Relaxed surfaces of In5Te3P3 (Pc)

Miller indices refer to the conventional cell with roughly a = 7.4 Å, b = 12.8 Å, c = 7.4 Å, beta = 109.6°. A slab's termination, or an adsorbate's site, needn't be the most stable one. Unless it was free, the lattice is the bulk crystal's, which may come from another functional.

A (010) slab with H added as an adsorbate (1 H, 10 In, 6 P and 6 Te atoms), relaxed in RPBE with the first 15 atoms held:
23
Lattice="7.5499 0 0 -2.4961 7.1314 0 0 0 25.453" pbc="T T F"
Te -0.075 2.472 5.869
Te 2.681 6.38 5.856
In 2.275 3.743 6.555
Te -1.374 6.325 7.979
In 3.874 0.009 8.249
P 3.818 2.645 8.329
In 6.324 3.46 8.256
P 0.038 2.651 10.417
P 2.55 6.214 10.412
In 7.511 0.012 10.486
In 2.536 3.56 10.452
In 3.736 0.012 12.467
P 3.813 2.651 12.536
In -1.239 3.56 12.501
P -1.225 6.214 12.541
P 0.126 2.588 14.467
In 2.594 3.394 14.717
In -2.331 7.124 14.716
Te 2.47 6.273 15.001
H -0.488 3.02 15.679
Te 3.25 2.308 17.275
Te -1.071 6.869 17.261
In 4.619 4.761 17.644

A (010) slab with H added as an adsorbate (1 H, 10 In, 6 P and 6 Te atoms), relaxed in RPBE with the first 15 atoms held:
23
Lattice="7.5499 0 0 -2.4961 7.1314 0 0 0 25.453" pbc="T T F"
Te -0.075 2.472 5.869
Te 2.681 6.38 5.856
In 2.275 3.743 6.555
Te -1.374 6.325 7.979
In 3.874 0.009 8.249
P 3.818 2.645 8.329
In 6.324 3.46 8.256
P 0.038 2.651 10.417
P 2.55 6.214 10.412
In 7.511 0.012 10.486
In 2.536 3.56 10.452
In 3.736 0.012 12.467
P 3.813 2.651 12.536
In -1.239 3.56 12.501
P -1.225 6.214 12.541
P 0.014 2.666 14.612
In 0.12 0.048 14.69
In 2.519 3.433 14.686
Te 2.407 6.323 14.948
In -1.104 3.463 16.877
Te 3.698 2.653 17.117
Te -1.227 6.338 17.114
H -0.205 2.833 18.234

A (010) slab with H added as an adsorbate (1 H, 10 In, 6 P and 6 Te atoms), relaxed in RPBE with the first 15 atoms held:
23
Lattice="7.5499 0 0 -2.4961 7.1314 0 0 0 25.453" pbc="T T F"
Te -0.075 2.472 5.869
Te 2.681 6.38 5.856
In 2.275 3.743 6.555
Te -1.374 6.325 7.979
In 3.874 0.009 8.249
P 3.818 2.645 8.329
In 6.324 3.46 8.256
P 0.038 2.651 10.417
P 2.55 6.214 10.412
In 7.511 0.012 10.486
In 2.536 3.56 10.452
In 3.736 0.012 12.467
P 3.813 2.651 12.536
In -1.239 3.56 12.501
P -1.225 6.214 12.541
P 0.002 2.631 14.631
In 2.46 3.483 14.603
In -2.319 7.128 14.732
Te 2.43 6.341 14.939
In -0.971 3.564 16.954
H 3.437 1.312 17.09
Te 3.578 2.984 17.255
Te -1.347 6.406 17.262

A (010) slab with H added as an adsorbate (1 H, 10 In, 6 P and 6 Te atoms, net moment 0.8 μB), relaxed in RPBE with the first 15 atoms held:
23
Lattice="7.5499 0 0 -2.4961 7.1314 0 0 0 25.453" pbc="T T F"
Te -0.075 2.472 5.869
Te 2.681 6.38 5.856
In 2.275 3.743 6.555
Te -1.374 6.325 7.979
In 3.874 0.009 8.249
P 3.818 2.645 8.329
In 6.324 3.46 8.256
P 0.038 2.651 10.417
P 2.55 6.214 10.412
In 7.511 0.012 10.486
In 2.536 3.56 10.452
In 3.736 0.012 12.467
P 3.813 2.651 12.536
In -1.239 3.56 12.501
P -1.225 6.214 12.541
P -0.004 2.635 14.635
In 2.454 3.475 14.601
In 0.169 0.003 14.726
Te 2.43 6.33 14.939
In -0.998 3.584 16.95
H 3.504 1.275 17.041
Te 3.573 2.949 17.243
Te -1.306 6.425 17.239

A (010) slab with H added as an adsorbate (1 H, 10 In, 6 P and 6 Te atoms), relaxed in RPBE with the first 15 atoms held:
23
Lattice="7.5499 0 0 -2.4961 7.1314 0 0 0 25.453" pbc="T T F"
Te -0.075 2.472 5.869
Te 2.681 6.38 5.856
In 2.275 3.743 6.555
Te -1.374 6.325 7.979
In 3.874 0.009 8.249
P 3.818 2.645 8.329
In 6.324 3.46 8.256
P 0.038 2.651 10.417
P 2.55 6.214 10.412
In 7.511 0.012 10.486
In 2.536 3.56 10.452
In 3.736 0.012 12.467
P 3.813 2.651 12.536
In -1.239 3.56 12.501
P -1.225 6.214 12.541
H -0.116 1.642 14.664
In 2.563 3.407 14.74
P -0.062 3.079 14.777
In 5.227 6.478 14.844
Te 2.407 6.308 15.008
Te 3.525 2.38 17.144
In 6.169 3.523 17.195
Te -1.009 6.405 17.23

A (010) slab (10 In, 6 P and 6 Te atoms), relaxed in RPBE with the first 15 atoms held:
22
Lattice="7.5499 0 0 -2.4961 7.1314 0 0 0 25.453" pbc="T T F"
Te -0.075 2.472 5.869
Te 2.681 6.38 5.856
In 2.275 3.743 6.555
Te -1.374 6.325 7.979
In 3.874 0.009 8.249
P 3.818 2.645 8.329
In 6.324 3.46 8.256
P 0.038 2.651 10.417
P 2.55 6.214 10.412
In 7.511 0.012 10.486
In 2.536 3.56 10.452
In 3.736 0.012 12.467
P 3.813 2.651 12.536
In -1.239 3.56 12.501
P -1.225 6.214 12.541
P 0.053 2.639 14.62
In 0.105 0.005 14.709
In 2.556 3.458 14.702
Te 2.402 6.327 14.97
In 6.064 3.735 16.393
Te 3.715 2.481 17.091
Te -1.087 6.365 17.098
